Relaxed point defects in TbSrF5 (P21/c)

Each is one defect in a periodic cell, named by the atoms that it adds and removes. Nearby atoms may have rearranged, and its site needn't be the most stable one. Unless it was free, the lattice is the bulk crystal's, which may come from another functional.

Tb in place of one F atom (F39Sr8Tb9, charge +1, atomic moments summing to 0.7 μB), loosely relaxed in r2SCAN:
56
Lattice="7.9227 -5.8495 -0.1268 -7.9227 -5.8495 0.1268 0.2031 -5.8495 -8.2241" pbc="T T T"
F 0.918 -12.545 -7.959
F 1.041 -6.775 -7.986
F 2.98 -8.765 -7.424
Tb 1.364 -10.365 -7.334
Sr 5.218 -10.316 -7.312
F 3.182 -11.603 -7.186
F -4.574 -11.518 -7.118
Tb -6.806 -10.423 -7.144
F -1.869 -12.804 -6.981
F -1.391 -6.567 -6.987
F -0.474 -14.858 -6.626
F -0.058 -8.822 -6.513
Sr -1.958 -10.463 -6.401
F 0.167 -11.57 -5.607
Sr 3.005 -13.295 -5.444
Sr 2.975 -7.299 -5.39
F 0.727 -5.908 -5.39
F 2.196 -9.91 -5.256
F 4.924 -8.807 -5.349
F -5.81 -9.747 -5.234
F -2.86 -8.639 -5.216
F -2.755 -5.974 -5.068
Tb -1.097 -13.46 -4.856
Tb -0.926 -7.375 -4.946
F -2.709 -11.899 -4.62
F 0.94 -13.712 -4.167
F -0.87 -9.601 -4.181
F -0.777 -3.981 -4.186
F 1.075 -7.964 -3.984
F 2.909 -5.668 -3.492
F 2.775 -11.716 -3.416
Sr 4.99 -10.38 -3.402
Tb 1.099 -10.161 -3.317
Tb 1.246 -4.143 -3.315
F -4.774 -8.751 -2.989
F -1.938 -7.475 -2.962
F 5.893 -8.057 -2.902
F -0.464 -11.802 -2.84
Sr -2.818 -10.131 -2.823
F 3.089 -9.01 -2.736
F 0.076 -5.913 -2.457
F 0.259 -8.653 -1.655
F 0.488 -2.671 -1.663
Sr 2.332 -6.944 -1.501
F 4.775 -6.032 -1.252
F 1.795 -10.836 -1.237
F -3.118 -5.93 -1.232
F 2.097 -4.529 -1.181
Sr -5.129 -7.367 -1.058
Tb 6.82 -7.089 -1.028
Tb -1.184 -7.096 -0.858
F -2.851 -8.674 -0.79
F -0.898 -10.698 -0.485
Tb -4.251 -3.898 -0.412
F -0.839 -4.877 -0.171
F -2.446 -2.798 0.002

Tb in place of one F atom (F39Sr8Tb9, charge -1, atomic moments summing to 0.9 μB), loosely relaxed in r2SCAN:
56
Lattice="7.9227 -5.8495 -0.1268 -7.9227 -5.8495 0.1268 0.2031 -5.8495 -8.2241" pbc="T T T"
F 0.971 -12.518 -8.154
F 0.998 -6.958 -7.754
Tb 1.285 -10.367 -7.289
F 3.011 -8.843 -7.343
Tb -6.735 -10.396 -7.161
Sr 5.245 -10.359 -7.239
F 3.159 -11.564 -7.07
F -4.607 -11.549 -7.113
F -1.969 -12.73 -7.026
F -1.668 -6.877 -7.005
F -0.377 -14.622 -6.854
Sr -2.311 -10.306 -6.649
F -0.234 -8.874 -6.614
F 0.238 -11.673 -5.778
F 5.021 -8.782 -5.379
Sr 3.087 -13.239 -5.317
F 0.747 -5.953 -5.305
F -5.792 -9.705 -5.212
F 1.996 -9.736 -5.208
Sr 2.996 -7.38 -5.23
Tb -1.022 -13.35 -4.992
F -2.859 -8.665 -5.011
F -2.625 -5.868 -5.004
Tb -0.906 -7.425 -4.921
F -2.683 -11.812 -4.691
F -0.638 -3.888 -4.448
F -0.736 -9.586 -4.304
F 0.984 -13.639 -4.093
F 1.026 -7.817 -3.703
F 2.98 -11.508 -3.373
F 2.898 -5.691 -3.413
Tb 1.266 -4.162 -3.322
Tb 1.16 -10.024 -3.064
F 6.169 -7.963 -3.068
Sr -2.59 -4.457 -3.105
F 3.486 -8.727 -2.996
F -2.049 -7.357 -2.965
F -4.749 -8.797 -2.924
Sr -2.619 -10.071 -2.839
F -0.53 -11.652 -2.747
F -0.232 -5.683 -2.528
F -0.558 -9.007 -1.827
F 0.559 -2.714 -1.621
Sr 2.672 -7.002 -1.276
F 4.893 -5.975 -1.268
F 1.565 -11.317 -1.23
F 2.054 -4.614 -1.153
F -3.127 -5.937 -1.113
Tb 6.887 -7.132 -1.021
Sr -5.091 -7.483 -0.943
Tb -1.194 -7.149 -0.832
F -2.92 -8.709 -0.715
Tb -4.541 -4.029 -0.689
F -2.441 -2.995 -0.701
F -0.901 -10.86 -0.18
F -0.862 -4.917 -0.132

Sr in place of one Tb atom (F80Sr17Tb15, charge -1), loosely relaxed in r2SCAN:
112
Lattice="0 11.6991 0 -7.7196 5.8495 -8.0973 -8.1258 5.8495 8.3508" pbc="T T T"
F -8.431 8.764 -6.644
F -8.143 14.535 -6.505
F -7.459 11.701 -5.474
F -7.347 5.796 -5.283
Sr -4.967 4.354 -5.137
F -5.586 7.737 -5.071
F -5.791 13.627 -5.141
Tb -8.955 10.085 -4.882
Tb -8.899 15.94 -4.837
F -10.588 11.669 -4.694
F -10.58 17.506 -4.719
F -8.669 7.878 -4.133
F -8.681 13.734 -4.059
F -6.96 9.665 -3.958
F -6.965 15.514 -3.778
F -5.066 11.757 -3.257
F -5.024 5.87 -3.204
Tb -6.695 7.463 -3.172
Tb -6.71 13.335 -3.089
F -4.793 8.755 -2.821
F -9.844 9.805 -2.819
Sr -10.727 13.264 -2.837
F -4.787 14.581 -2.832
F -12.692 14.66 -2.773
F -9.847 15.694 -2.807
Sr -10.689 19.099 -2.84
F -12.71 20.437 -2.699
F -8.203 11.743 -2.449
F -8.243 17.636 -2.439
F -7.493 8.878 -1.463
F -7.511 14.685 -1.363
F -3.004 5.847 -1.126
F -5.92 6.902 -1.058
F -3.093 11.635 -1.145
Sr -5.022 4.49 -1.016
Sr -5.077 10.315 -1.014
F -10.917 11.663 -1.023
F -5.915 12.718 -1.033
F -13.679 12.763 -1.037
F -10.948 17.53 -0.971
Sr -12.976 10.36 -0.871
Tb -1.102 10.45 -0.916
Sr -12.966 16.163 -0.861
F -13.855 18.539 -0.893
Tb -1.102 4.559 -0.833
Tb -9.028 10.417 -0.761
Tb -9.022 16.277 -0.75
F -2.823 3.043 -0.714
F -2.748 8.854 -0.717
F -10.661 8.829 -0.596
F -10.626 14.67 -0.624
F -0.955 0.945 -0.38
F -0.819 6.766 -0.132
F -8.758 6.785 0.002
F -8.759 12.617 0.009
F -7.085 10.772 0.292
F -7.064 16.654 0.263
F -15.036 22.438 0.377
F -14.999 16.601 0.485
F -5.146 8.73 0.857
F -5.179 14.584 0.861
Tb -6.802 7.15 1.01
Tb -6.81 12.988 1.023
F -12.843 14.701 1.042
F -13.077 20.396 0.971
Sr -2.864 7.277 1.145
Sr -14.74 13.095 1.107
Sr -2.842 13.095 1.121
F -2.086 4.93 1.183
F -4.884 5.906 1.242
F -1.932 10.73 1.181
F -4.884 11.739 1.247
Tb -14.734 18.839 1.171
F -9.906 10.669 1.31
F -12.702 11.614 1.308
Sr -10.829 13.09 1.266
F -9.913 16.538 1.318
Sr -10.8 18.952 1.282
F -12.812 17.612 1.412
F -8.332 8.696 1.683
F -8.295 14.58 1.68
F -7.57 5.794 2.708
F -7.599 11.64 2.725
F -3.148 2.955 2.998
F -3.115 8.841 2.987
Sr -5.136 4.305 3.077
F -5.988 7.78 3.053
F -11.058 8.826 3.137
Sr -5.128 10.187 3.109
F -5.97 13.569 3.079
F -10.972 14.657 3.14
Sr -12.986 15.993 3.237
Tb -9.131 10.071 3.373
Tb -9.093 15.935 3.382
F -10.768 11.65 3.529
F -10.759 17.518 3.525
F -8.868 7.872 4.132
F -8.843 13.709 4.13
F -7.17 9.702 4.358
F -7.138 15.511 4.351
F -5.237 5.917 4.887
F -5.233 11.764 4.994
Tb -6.879 7.502 5.113
Tb -6.899 13.327 5.145
F -10.023 9.796 5.445
Sr -10.903 13.256 5.379
F -10.064 15.664 5.402
Sr -10.897 19.107 5.417
F -8.351 17.54 5.655
F -8.419 11.747 5.789
F -7.65 8.896 6.811
F -7.737 14.676 6.79
